Relaxed structures from a DFT study of Cl on O's site in amorphous InGaZnO4 (cooled at 3 K/ps)

They can include metastable forms and reference structures, such as a clean host or a free molecule. Learned potentials proposed many of the starting structures, and made any amorphous part.

A periodic cell (1 Cl, 24 Ga, 24 In, 95 O and 24 Zn atoms, charge +1), relaxed in r2SCAN:
168
Lattice="12.854 0 0 0 12.854 0 0 0 12.854" pbc="T T T"
O 0.256 7.87 0.105
In 6.077 11.825 0.443
O 12.572 2.376 0.487
O 5.125 2.802 0.666
O 10.024 0.034 0.82
In 11.716 11.639 0.84
O 1.76 12.807 0.799
Ga 11.93 4.069 0.88
Zn 1.396 6.173 0.863
O 10.557 9.954 0.937
O 7.893 10.787 0.93
Ga 1.765 8.885 1.012
O 7.372 6.91 1.095
O 10.323 7.156 1.06
Ga 11.687 8.505 1.169
In 3.663 0.98 1.278
In 5.513 6.03 1.252
O 0.363 10.152 1.283
O 2.47 2.736 1.438
O 7.9 2.659 1.458
Zn 9.712 1.744 1.628
Zn 8.648 4.523 1.617
O 3.442 5.343 1.681
In 7.079 8.905 1.66
O 2.923 10.173 1.778
O 10.451 3.613 1.894
O 0.167 5.13 1.87
O 5.54 0.41 2.03
In 0.785 1.603 2.081
O 4.934 7.919 2.112
O 1.782 7.506 2.315
O 5.805 10.512 2.434
Zn 9.057 10.895 2.518
In 6.047 2.621 2.626
O 12.502 12.632 2.572
In 1.448 11.397 2.658
O 6.057 4.769 2.806
Ga 4.314 9.556 2.759
Zn 3.45 6.861 3.018
O 2.41 0.363 3.131
Zn 3.005 3.985 3.054
O 11.87 8.227 3.077
O 8.668 8.936 3.068
In 10.017 7.017 3.209
O 8.64 5.484 3.314
O 10.281 1.281 3.522
Zn 6.137 12.162 3.555
O 4.179 2.56 3.655
In 0.34 6.317 3.657
O 0.016 2.555 3.759
O 8.025 12.171 3.76
In 11.031 3.559 3.99
O 10.517 10.996 4.013
Ga 11.353 12.716 4.017
Ga 6.98 5.716 4.093
O 11.359 5.595 4.23
Ga 3.591 1 4.379
O 0.561 10.408 4.39
O 6.736 1.971 4.468
O 1.851 4.738 4.527
O 3.734 9.469 4.511
Ga 11.57 9.453 4.506
O 6.732 7.497 4.615
O 3.993 6.387 4.735
In 8.642 1.433 4.78
O 4.614 12.38 4.784
Zn 8.296 8.534 4.953
Zn 1.325 2.947 5.109
Zn 1.903 9.1 5.089
O 1.215 7.366 5.245
O 10.2 7.983 5.202
Zn 8.732 11.321 5.29
O 9.595 3.22 5.428
O 2.47 1.487 5.747
O 6.635 4.92 5.711
In 4.954 8.004 5.694
Ga 2.493 6.104 5.847
O 11.961 12.848 5.752
Zn 6.256 3.042 5.962
Ga 4.024 11.185 6.039
O 8.885 0.079 6.326
O 11.773 9.816 6.375
In 0.363 11.359 6.394
O 8.576 9.827 6.498
O 5.306 9.98 6.519
O 2.315 10.564 6.6
Zn 10.46 6.751 6.674
Cl 12.721 2.61 6.911
O 3.502 7.284 7.146
Zn 10.648 0.209 7.175
O 4.857 2.665 7.2
Ga 3.477 1.524 7.286
Ga 6.941 5.818 7.253
O 1.552 5.476 7.384
O 6.334 7.621 7.445
Ga 10.266 9.714 7.435
In 9.558 3.811 7.471
O 11.271 5.215 7.454
O 3.9 12.535 7.522
O 7.56 2.733 7.578
O 8.726 5.843 7.606
In 6.859 9.787 7.79
Zn 8.035 0.863 7.938
O 10.182 1.853 7.987
Ga 0.037 4.666 7.956
O 6.891 11.964 8.219
O 10.19 8.1 8.298
O 10.313 11.344 8.366
O 2.438 2.31 8.546
Zn 1.873 7.063 8.522
O 0.589 11.995 8.494
O 5.872 5.111 8.612
In 4.787 6.942 8.823
In 2.379 10.814 8.815
Ga 5.225 12.299 8.868
In 5.972 2.989 8.958
In 0.775 1.311 9.138
O 1.902 8.843 9.186
Zn 8.724 7.022 9.252
Zn 2.662 4.041 9.509
O 0.564 4.008 9.631
O 4.303 10.902 9.641
Zn 8.492 11.537 9.589
O 5.145 1.091 9.668
O 9.828 3.813 9.716
O 3.144 5.937 9.704
O 7.604 9.739 9.685
O 8.606 0.653 9.835
Ga 10.002 1.94 9.838
Zn 11.27 7.808 9.946
O 11.786 1.006 9.986
In 11.645 11.54 10.047
O 0.159 6.837 10.062
O 7.076 6.998 10.247
O 4.816 8.282 10.459
O 11.957 9.546 10.505
O 2.078 0.552 10.633
O 6.813 3.483 10.78
Ga 3.793 1.233 10.917
Zn 6.492 5.342 10.933
O 9.907 6.694 10.857
O 3.58 3.055 10.979
Ga 0.334 5.257 10.996
In 0.931 8.707 11.036
Ga 6.669 8.735 10.984
Ga 9.993 4.83 11.196
O 2.172 10.633 11.204
O 9.748 11.509 11.199
Ga 3.965 9.807 11.267
Zn 3.473 6.736 11.478
O 9.957 1.899 11.766
Zn 11.871 1.369 11.944
O 12.575 12.241 11.886
Ga 9.105 0.238 11.989
O 11.701 4.716 11.991
Ga 1.622 12.212 11.963
O 1.853 5.32 12.07
O 4.931 5.588 12.16
O 8.128 8.589 12.189
O 5.586 10.053 12.166
O 4.299 0.117 12.32
O 7.312 0.375 12.32
O 2.797 8.404 12.282
Zn 9.182 10.141 12.427
In 6.878 2.372 12.458
O 8.708 5.049 12.535
Ga 8.889 6.955 12.703
In 3.457 3.987 12.817

A periodic cell (1 Cl, 24 Ga, 24 In, 95 O and 24 Zn atoms, charge +1), relaxed in HSE06:
168
Lattice="12.854 0 0 0 12.854 0 0 0 12.854" pbc="T T T"
O 0.241 7.897 0.113
In 6.076 11.818 0.424
O 12.58 2.366 0.493
O 5.117 2.8 0.678
O 10.014 0.023 0.825
Zn 1.35 6.196 0.848
In 11.717 11.652 0.849
O 1.775 12.804 0.797
Ga 11.931 4.051 0.881
O 10.563 9.978 0.949
O 7.866 10.761 0.934
Ga 1.756 8.891 1.019
O 7.334 6.969 1.052
O 10.308 7.187 1.069
Ga 11.676 8.523 1.181
In 3.668 0.982 1.273
In 5.508 6.044 1.262
O 0.364 10.17 1.285
O 2.475 2.724 1.446
O 7.888 2.654 1.432
Zn 9.695 1.728 1.644
Zn 8.656 4.509 1.607
O 3.461 5.331 1.696
In 7.067 8.912 1.713
O 2.903 10.161 1.81
O 10.454 3.596 1.898
O 0.154 5.13 1.862
O 5.539 0.396 2.006
In 0.794 1.603 2.083
O 4.921 7.912 2.132
O 1.771 7.498 2.307
O 5.786 10.498 2.432
Zn 9.042 10.907 2.522
In 6.056 2.627 2.621
O 12.503 12.64 2.573
In 1.442 11.405 2.655
O 6.082 4.775 2.788
Ga 4.302 9.546 2.77
Zn 3.438 6.851 3.022
O 2.4 0.363 3.129
Zn 3.027 3.976 3.063
O 11.862 8.238 3.081
O 8.662 8.947 3.085
In 10.031 7.018 3.214
O 8.635 5.517 3.281
O 10.271 1.268 3.535
Zn 6.13 12.153 3.536
O 4.199 2.539 3.643
In 0.35 6.298 3.653
O 0.011 2.554 3.752
O 8.013 12.163 3.768
In 11.039 3.56 3.985
O 10.522 11.005 4.023
Ga 11.362 12.72 4.024
Ga 6.988 5.721 4.087
O 11.368 5.588 4.195
Ga 3.586 0.992 4.37
O 0.562 10.415 4.389
O 6.77 2.004 4.453
O 1.853 4.736 4.521
O 3.74 9.442 4.518
Ga 11.563 9.458 4.504
O 6.726 7.494 4.621
O 3.985 6.386 4.745
In 8.654 1.449 4.798
O 4.599 12.367 4.767
Zn 8.298 8.525 4.962
Zn 1.312 2.95 5.111
Zn 1.902 9.102 5.069
O 1.22 7.361 5.222
O 10.196 7.967 5.202
Zn 8.757 11.336 5.291
O 9.622 3.223 5.429
O 2.495 1.517 5.74
O 6.661 4.925 5.703
In 4.949 7.994 5.701
Ga 2.488 6.108 5.848
O 11.975 12.836 5.757
Zn 6.258 3.053 5.959
Ga 4.031 11.195 6.048
O 8.901 0.094 6.325
O 11.767 9.813 6.368
In 0.361 11.34 6.388
O 8.577 9.835 6.498
O 5.296 9.974 6.523
O 2.318 10.578 6.597
Zn 10.448 6.754 6.702
Cl 12.74 2.604 6.929
Zn 10.661 0.217 7.183
O 4.871 2.672 7.21
Ga 6.945 5.82 7.248
O 3.514 7.273 7.156
Ga 3.487 1.543 7.284
O 11.272 5.2 7.444
O 1.536 5.491 7.372
O 6.332 7.617 7.441
Ga 10.265 9.717 7.436
In 9.568 3.808 7.475
O 3.92 12.557 7.497
O 7.571 2.728 7.578
O 8.724 5.831 7.615
In 6.855 9.797 7.771
Zn 8.035 0.856 7.938
O 10.204 1.868 7.992
Ga 0.039 4.667 7.957
O 6.877 11.969 8.22
O 10.19 8.108 8.3
O 10.326 11.34 8.37
Zn 1.895 7.055 8.533
O 0.609 11.972 8.477
O 2.434 2.288 8.556
O 5.877 5.106 8.597
In 4.802 6.931 8.825
In 2.372 10.784 8.8
Ga 5.212 12.312 8.861
In 5.996 2.994 8.951
In 0.799 1.241 9.115
O 1.897 8.839 9.195
Zn 8.72 7.008 9.265
Zn 2.644 4.028 9.544
O 0.567 4.046 9.633
O 4.276 10.918 9.622
Zn 8.483 11.532 9.593
O 5.129 1.105 9.661
O 9.819 3.806 9.733
O 3.161 5.932 9.705
O 7.575 9.744 9.659
O 8.621 0.649 9.823
Ga 10.014 1.935 9.835
Zn 11.273 7.821 9.95
O 11.813 0.978 9.964
O 0.161 6.857 10.091
In 11.626 11.538 10.065
O 7.055 6.986 10.239
O 4.813 8.285 10.449
O 11.974 9.559 10.499
O 2.075 0.539 10.641
O 6.773 3.469 10.797
O 9.918 6.688 10.843
Ga 3.781 1.237 10.914
O 3.538 3.047 11.019
Ga 0.332 5.272 11.005
Zn 6.48 5.336 10.96
In 0.932 8.715 11.041
Ga 6.671 8.733 10.97
Ga 9.999 4.839 11.2
Ga 3.962 9.808 11.248
O 2.176 10.628 11.212
O 9.738 11.507 11.201
Zn 3.473 6.735 11.48
O 9.992 1.87 11.75
Zn 11.9 1.367 11.928
O 12.572 12.237 11.897
Ga 9.115 0.237 11.99
O 11.704 4.711 11.997
Ga 1.619 12.202 11.968
O 1.851 5.327 12.079
O 8.166 8.588 12.114
O 5.579 10.071 12.137
O 4.923 5.588 12.184
O 4.315 0.144 12.318
O 7.321 0.367 12.314
O 2.78 8.403 12.284
Zn 9.179 10.142 12.448
In 6.834 2.339 12.458
O 8.716 5.078 12.539
Ga 8.883 6.976 12.706
In 3.45 3.992 12.841

A periodic cell (24 Ga, 24 In, 96 O and 24 Zn atoms), relaxed in r2SCAN:
168
Lattice="12.854 0 0 0 12.854 0 0 0 12.854" pbc="T T T"
In 3.421 4.01 0.024
O 0.245 7.904 0.087
In 6.079 11.835 0.405
O 12.568 2.353 0.518
O 5.1 2.802 0.685
O 9.989 0.022 0.815
Zn 1.269 6.223 0.817
In 11.723 11.681 0.809
O 1.76 12.807 0.778
Ga 11.924 4.052 0.861
O 10.554 10.001 0.948
O 7.885 10.795 0.927
Ga 1.772 8.895 1.004
O 7.376 6.931 1.081
O 10.34 7.2 1.054
In 3.646 0.985 1.239
Ga 11.698 8.561 1.179
In 5.522 6.022 1.274
O 0.356 10.156 1.277
O 7.881 2.654 1.418
O 2.453 2.737 1.484
Zn 9.704 1.751 1.584
Zn 8.626 4.52 1.605
In 7.092 8.914 1.673
O 3.486 5.293 1.754
O 2.927 10.172 1.776
O 10.441 3.614 1.877
O 0.16 5.101 1.871
O 5.529 0.389 1.987
In 0.781 1.632 2.146
O 4.926 7.902 2.11
O 1.773 7.488 2.281
O 5.806 10.496 2.436
Zn 9.073 10.92 2.503
In 6.031 2.62 2.621
In 1.453 11.408 2.635
O 12.508 12.643 2.553
O 6.135 4.758 2.798
Ga 4.316 9.538 2.754
Zn 3.43 6.843 3.017
O 2.393 0.373 3.129
O 11.882 8.249 3.076
O 8.684 8.955 3.078
Zn 2.949 3.962 3.158
In 10.045 7.039 3.202
O 8.675 5.501 3.297
O 10.274 1.272 3.479
Zn 6.125 12.156 3.534
O 4.186 2.555 3.684
In 0.371 6.254 3.68
O 8.016 12.162 3.772
O 12.832 2.524 3.852
In 11.013 3.569 3.978
O 10.533 11.019 4.022
Ga 11.373 12.742 4.004
Ga 7.026 5.718 4.096
O 11.359 5.602 4.216
Ga 3.554 1.008 4.395
O 6.748 1.957 4.444
O 0.588 10.416 4.377
O 3.741 9.407 4.494
Ga 11.595 9.468 4.501
O 1.778 4.664 4.606
O 6.747 7.498 4.604
In 8.647 1.404 4.742
O 3.978 6.338 4.731
O 4.593 12.375 4.754
Zn 8.318 8.53 4.962
Zn 1.916 9.096 5.096
O 1.23 7.357 5.232
O 10.224 7.982 5.212
Zn 8.776 11.323 5.292
Zn 1.076 2.829 5.415
O 9.571 3.208 5.393
O 12.029 0.048 5.715
O 6.686 4.931 5.717
In 4.953 7.978 5.674
O 2.458 1.426 5.802
Zn 6.333 3.05 5.94
Ga 2.479 6.063 5.861
Ga 4.062 11.212 6.063
O 8.948 0.094 6.319
O 11.803 9.838 6.36
In 0.4 11.387 6.366
O 8.601 9.831 6.501
O 5.348 9.983 6.468
O 2.353 10.578 6.587
Zn 10.54 6.717 6.662
Zn 10.732 0.287 7.129
O 3.507 7.288 7.131
O 4.945 2.632 7.16
O 0.234 2.713 7.161
Ga 3.535 1.533 7.283
Ga 6.975 5.829 7.268
In 9.617 3.815 7.439
O 11.344 5.131 7.355
O 1.547 5.484 7.401
O 6.344 7.623 7.44
Ga 10.302 9.717 7.429
O 3.968 12.541 7.525
O 7.624 2.734 7.578
O 8.765 5.848 7.607
Ga 0.098 4.425 7.814
In 6.869 9.793 7.777
Zn 8.072 0.858 7.919
O 10.327 1.914 7.963
O 6.926 11.976 8.229
O 10.243 8.093 8.28
O 10.342 11.358 8.342
O 0.599 12.027 8.433
Zn 1.823 7.055 8.532
O 5.88 5.12 8.607
O 2.641 2.293 8.653
In 4.772 6.955 8.803
In 2.378 10.858 8.81
In 0.73 1.523 8.894
In 6.016 2.992 8.938
Ga 5.263 12.321 8.897
Zn 8.766 7.023 9.248
O 1.939 8.86 9.168
Zn 2.699 4.068 9.525
O 0.605 3.98 9.622
O 4.327 10.902 9.615
Zn 8.556 11.538 9.556
O 5.179 1.115 9.692
O 9.843 3.831 9.71
O 3.148 5.966 9.715
O 7.633 9.738 9.664
O 8.683 0.677 9.792
Ga 10.08 1.962 9.813
Zn 11.304 7.834 9.944
O 11.852 1.037 9.951
In 11.706 11.598 9.995
O 0.191 6.866 10.079
O 7.117 6.993 10.251
O 4.848 8.289 10.449
O 2.002 0.597 10.546
O 11.992 9.588 10.461
Ga 3.707 1.29 10.822
O 6.807 3.497 10.782
Ga 0.355 5.247 10.947
Zn 6.477 5.355 10.936
O 9.946 6.712 10.852
O 3.568 3.104 11.04
In 0.954 8.745 11.017
Ga 6.699 8.733 10.965
Ga 10.012 4.844 11.19
Ga 3.982 9.821 11.234
O 2.193 10.669 11.176
O 9.778 11.525 11.177
Zn 3.475 6.742 11.493
O 10.03 1.898 11.749
Zn 11.974 1.399 11.885
Ga 1.644 12.274 11.912
O 12.589 12.252 11.867
Ga 9.136 0.265 11.95
O 11.727 4.712 11.974
O 1.844 5.348 12.081
O 5.595 10.074 12.143
O 4.931 5.605 12.18
O 8.155 8.611 12.173
O 4.259 0.172 12.251
O 7.326 0.37 12.261
O 2.802 8.428 12.264
In 6.809 2.343 12.436
Zn 9.186 10.181 12.42
O 8.739 5.076 12.535
Ga 8.908 6.977 12.7

A periodic cell (1 Cl, 24 Ga, 24 In, 95 O and 24 Zn atoms, charge -1), relaxed in r2SCAN:
168
Lattice="12.854 0 0 0 12.854 0 0 0 12.854" pbc="T T T"
O 0.25 7.898 0.103
O 12.593 2.38 0.427
In 6.111 11.834 0.455
O 5.116 2.802 0.634
O 10.007 0.011 0.817
Ga 11.931 4.056 0.844
In 11.716 11.643 0.8
O 1.774 12.819 0.826
Zn 1.457 6.14 0.875
O 7.912 10.782 0.949
O 7.319 6.877 1.037
Ga 1.763 8.895 1.022
O 10.571 9.945 0.953
O 10.293 7.143 1.068
Ga 11.675 8.476 1.168
In 5.455 6.003 1.29
O 0.374 10.179 1.281
In 3.676 0.983 1.371
O 2.462 2.725 1.373
O 7.898 2.631 1.461
Zn 9.729 1.715 1.617
Zn 8.637 4.504 1.616
In 7.057 8.886 1.609
O 3.43 5.311 1.678
O 0.132 5.153 1.828
O 2.925 10.179 1.805
O 10.447 3.586 1.862
O 5.585 0.4 2.044
In 0.774 1.58 2.023
O 4.929 7.86 2.188
O 1.821 7.487 2.252
O 5.798 10.49 2.429
In 6.056 2.582 2.633
Zn 9.034 10.869 2.55
O 12.476 12.622 2.56
In 1.437 11.395 2.677
O 6.064 4.714 2.812
Ga 4.315 9.513 2.756
Zn 3.02 3.944 3.027
O 11.847 8.207 3.078
O 8.616 8.9 3.072
O 2.385 0.355 3.192
Zn 3.365 6.812 3.189
In 9.996 6.991 3.218
O 8.618 5.445 3.326
O 10.225 1.251 3.539
O 4.149 2.454 3.572
O 12.759 2.527 3.637
Zn 6.085 12.118 3.587
In 0.355 6.247 3.659
O 7.977 12.141 3.798
In 10.95 3.546 3.984
O 10.489 10.989 4.022
Ga 11.342 12.71 4.015
Ga 6.955 5.618 4.154
O 11.348 5.568 4.221
O 1.824 4.683 4.449
O 0.523 10.377 4.374
Ga 3.553 0.98 4.494
O 6.675 1.948 4.511
O 3.762 9.388 4.499
Ga 11.562 9.452 4.483
O 6.749 7.387 4.705
In 8.585 1.407 4.798
O 4.067 6.178 4.811
O 4.564 12.336 4.812
Zn 1.193 2.945 4.971
O 1.536 7.267 4.974
Zn 8.264 8.499 4.965
Zn 1.897 9.067 5.082
O 10.167 7.947 5.204
Zn 8.689 11.303 5.328
O 9.501 3.223 5.418
O 2.384 1.617 5.732
In 4.915 7.909 5.685
O 11.987 12.823 5.746
O 6.586 4.806 5.771
Ga 2.528 5.85 6.003
Zn 6.137 2.94 6.058
Ga 4.028 11.104 6.075
O 8.88 0.067 6.344
O 11.751 9.771 6.361
O 5.371 9.904 6.437
In 0.362 11.297 6.407
O 8.558 9.798 6.515
O 2.28 10.442 6.523
Cl 12.565 2.86 6.73
Zn 10.426 6.752 6.693
O 3.458 7.262 7.15
Zn 10.667 0.218 7.151
O 0.949 6.119 7.179
O 4.826 2.265 7.301
Ga 2.997 2.376 7.306
O 2.769 4.221 7.314
Ga 6.826 5.766 7.299
Ga 10.253 9.704 7.439
In 9.469 3.81 7.485
O 6.274 7.581 7.501
O 7.492 2.707 7.637
O 11.094 5.242 7.589
O 8.606 5.825 7.633
O 3.833 12.211 7.611
In 6.83 9.767 7.814
O 10.153 1.852 7.947
Ga 12.817 4.823 7.914
Zn 8.032 0.852 7.977
O 6.906 11.949 8.235
O 10.166 8.104 8.322
O 10.332 11.343 8.345
Zn 1.749 7.269 8.446
O 0.616 11.893 8.486
O 5.747 5.085 8.682
In 4.697 6.995 8.839
In 2.521 10.873 8.775
Ga 5.212 12.302 8.848
In 1.061 1.262 8.897
In 5.873 2.934 9.009
O 1.976 8.953 9.24
Zn 2.702 4.295 9.309
Zn 8.716 6.985 9.252
O 0.64 4.158 9.523
Zn 8.533 11.506 9.585
O 9.804 3.775 9.726
O 3.011 6.162 9.737
O 7.621 9.714 9.693
O 8.7 0.622 9.846
O 5.248 1.019 9.794
O 11.968 1.037 9.84
Ga 10.116 1.915 9.798
O 4.404 10.904 9.791
Zn 11.248 7.853 9.985
In 11.728 11.591 9.989
O 0.136 6.94 10.137
O 7.114 6.971 10.311
O 4.858 8.285 10.512
O 11.961 9.595 10.501
O 2.135 0.595 10.647
O 3.586 3.094 10.758
O 6.794 3.474 10.79
Zn 6.42 5.327 10.896
O 9.904 6.682 10.866
Ga 3.846 1.239 10.953
Ga 0.364 5.312 10.958
Ga 6.694 8.713 11.006
In 0.943 8.786 11.055
Ga 10.012 4.812 11.183
O 9.804 11.49 11.192
Ga 3.997 9.821 11.328
O 2.205 10.662 11.283
Zn 3.467 6.78 11.524
O 10.105 1.852 11.714
Zn 12.051 1.417 11.783
Ga 9.166 0.245 11.94
O 11.733 4.703 11.943
O 12.61 12.277 11.87
Ga 1.659 12.25 11.974
O 1.855 5.292 12.069
O 4.891 5.573 12.159
O 8.155 8.596 12.213
O 7.367 0.369 12.316
O 2.813 8.432 12.309
O 5.619 10.008 12.271
O 4.316 0.155 12.39
Zn 9.206 10.157 12.438
In 6.88 2.35 12.456
O 8.751 5.012 12.547
In 3.453 3.954 12.722
Ga 8.871 6.923 12.685

A periodic cell (1 Cl, 24 Ga, 24 In, 95 O and 24 Zn atoms, charge -1), relaxed in HSE06:
168
Lattice="12.854 0 0 0 12.854 0 0 0 12.854" pbc="T T T"
O 0.237 7.922 0.116
O 12.604 2.375 0.423
In 6.109 11.832 0.434
O 5.111 2.811 0.653
O 10.007 0.007 0.809
Ga 11.934 4.041 0.842
In 11.718 11.649 0.807
O 1.788 12.828 0.824
Zn 1.415 6.166 0.863
O 7.891 10.77 0.95
O 7.285 6.928 1.012
Ga 1.757 8.899 1.032
O 10.578 9.962 0.951
O 10.276 7.167 1.078
Ga 11.663 8.488 1.178
In 5.452 6.013 1.3
O 0.378 10.197 1.285
In 3.683 0.99 1.365
O 7.885 2.629 1.439
O 2.467 2.719 1.381
Zn 9.708 1.701 1.628
Zn 8.648 4.491 1.605
In 7.056 8.896 1.642
O 3.443 5.304 1.69
O 0.126 5.146 1.823
O 2.908 10.164 1.845
O 10.451 3.571 1.861
O 5.585 0.388 2.019
In 0.782 1.581 2.016
O 4.908 7.847 2.214
O 1.806 7.482 2.258
O 5.787 10.47 2.428
In 6.062 2.591 2.629
Zn 9.015 10.881 2.557
O 12.477 12.631 2.555
In 1.433 11.406 2.671
O 6.078 4.723 2.805
Ga 4.308 9.502 2.773
Zn 3.036 3.932 3.033
O 11.832 8.222 3.08
O 8.61 8.914 3.081
O 2.38 0.354 3.184
Zn 3.361 6.796 3.184
In 10.012 6.99 3.225
O 8.617 5.471 3.3
O 10.217 1.242 3.545
O 4.166 2.433 3.565
O 12.759 2.519 3.629
Zn 6.082 12.111 3.564
In 0.37 6.219 3.657
O 7.969 12.138 3.806
In 10.964 3.544 3.974
O 10.494 11.003 4.022
Ga 11.352 12.717 4.015
Ga 6.967 5.625 4.148
O 11.361 5.558 4.182
O 1.828 4.676 4.446
O 0.521 10.384 4.366
Ga 3.551 0.966 4.483
O 6.712 1.98 4.493
O 3.768 9.386 4.519
Ga 11.564 9.468 4.469
O 6.739 7.386 4.705
In 8.601 1.424 4.813
O 4.044 6.188 4.83
O 4.558 12.321 4.795
Zn 1.185 2.941 4.974
O 1.51 7.258 4.98
Zn 8.262 8.49 4.966
Zn 1.89 9.058 5.058
O 10.152 7.923 5.204
Zn 8.718 11.32 5.327
O 9.534 3.225 5.416
O 2.404 1.629 5.721
In 4.915 7.893 5.699
O 11.994 12.812 5.745
O 6.607 4.817 5.765
Zn 6.147 2.952 6.047
Ga 2.518 5.862 6.016
Ga 4.029 11.074 6.045
O 8.895 0.084 6.343
O 11.741 9.77 6.344
O 5.368 9.883 6.445
In 0.355 11.282 6.4
O 8.562 9.808 6.51
O 2.268 10.437 6.508
Cl 12.583 2.856 6.744
Zn 10.409 6.754 6.72
Zn 10.68 0.227 7.16
O 0.96 6.131 7.202
O 3.476 7.257 7.171
O 4.83 2.3 7.297
Ga 3.003 2.384 7.296
O 2.744 4.215 7.333
Ga 6.838 5.761 7.301
Ga 10.254 9.704 7.433
In 9.49 3.807 7.487
O 6.284 7.569 7.501
O 7.506 2.702 7.631
O 11.108 5.226 7.57
O 8.614 5.81 7.648
O 3.842 12.18 7.58
In 6.836 9.773 7.795
Ga 12.831 4.825 7.912
Zn 8.03 0.843 7.975
O 10.177 1.869 7.952
O 6.89 11.946 8.237
O 10.168 8.112 8.323
O 10.345 11.336 8.342
Zn 1.781 7.266 8.478
O 0.628 11.872 8.469
O 5.762 5.074 8.677
In 2.524 10.853 8.726
In 4.723 6.984 8.848
Ga 5.193 12.301 8.837
In 1.079 1.218 8.89
In 5.898 2.93 8.995
Zn 2.686 4.293 9.332
Zn 8.711 6.98 9.266
O 1.976 8.967 9.259
O 0.631 4.186 9.533
Zn 8.532 11.499 9.583
O 9.8 3.775 9.742
O 3.042 6.159 9.745
O 7.598 9.713 9.672
O 8.709 0.619 9.83
O 5.209 1.031 9.76
O 11.983 1.004 9.824
Ga 10.119 1.915 9.796
O 4.354 10.933 9.794
Zn 11.257 7.864 9.986
In 11.725 11.591 9.992
O 0.147 6.958 10.167
O 7.094 6.961 10.309
O 4.857 8.298 10.501
O 11.976 9.608 10.495
O 2.129 0.575 10.651
O 3.545 3.091 10.799
O 6.756 3.45 10.806
Ga 3.829 1.246 10.944
Zn 6.411 5.313 10.914
O 9.911 6.687 10.858
Ga 0.362 5.324 10.969
Ga 6.69 8.714 10.995
In 0.946 8.804 11.068
Ga 10.016 4.827 11.187
O 9.796 11.489 11.185
Ga 3.985 9.825 11.318
O 2.204 10.643 11.348
Zn 3.47 6.778 11.532
O 10.124 1.83 11.698
Zn 12.062 1.406 11.775
Ga 9.173 0.242 11.934
O 12.605 12.271 11.88
O 11.732 4.709 11.95
Ga 1.651 12.242 11.982
O 1.853 5.299 12.078
O 4.889 5.571 12.183
O 8.17 8.6 12.169
O 5.606 10.032 12.248
O 7.374 0.363 12.305
O 2.803 8.417 12.323
O 4.34 0.199 12.386
In 6.834 2.317 12.46
O 8.754 5.043 12.549
Zn 9.202 10.162 12.451
In 3.444 3.962 12.744
Ga 8.864 6.944 12.691
